Relaxed point defects in InMg3 (Pm-3m)

Each is one defect in a periodic cell, named by the atoms that it adds and removes. Nearby atoms may have rearranged, and its site needn't be the most stable one. Unless it was free, the lattice is the bulk crystal's, which may come from another functional.

One interstitial H atom (HIn2Mg6), relaxed in r2SCAN with the lattice free:
9
Lattice="-4.46 -4.46 0 0 4.46 -4.46 0 -4.46 -4.46" pbc="T T T"
Mg -4.381 -2.306 -6.757
H -2.143 -2.306 -6.757
Mg -2.143 -0.068 -6.757
In -4.373 -4.536 -4.527
Mg -2.143 -2.306 -4.519
In -4.373 -0.076 -4.527
Mg -2.143 2.154 -4.534
Mg -4.365 -2.306 -2.297
Mg -2.143 -0.084 -2.297
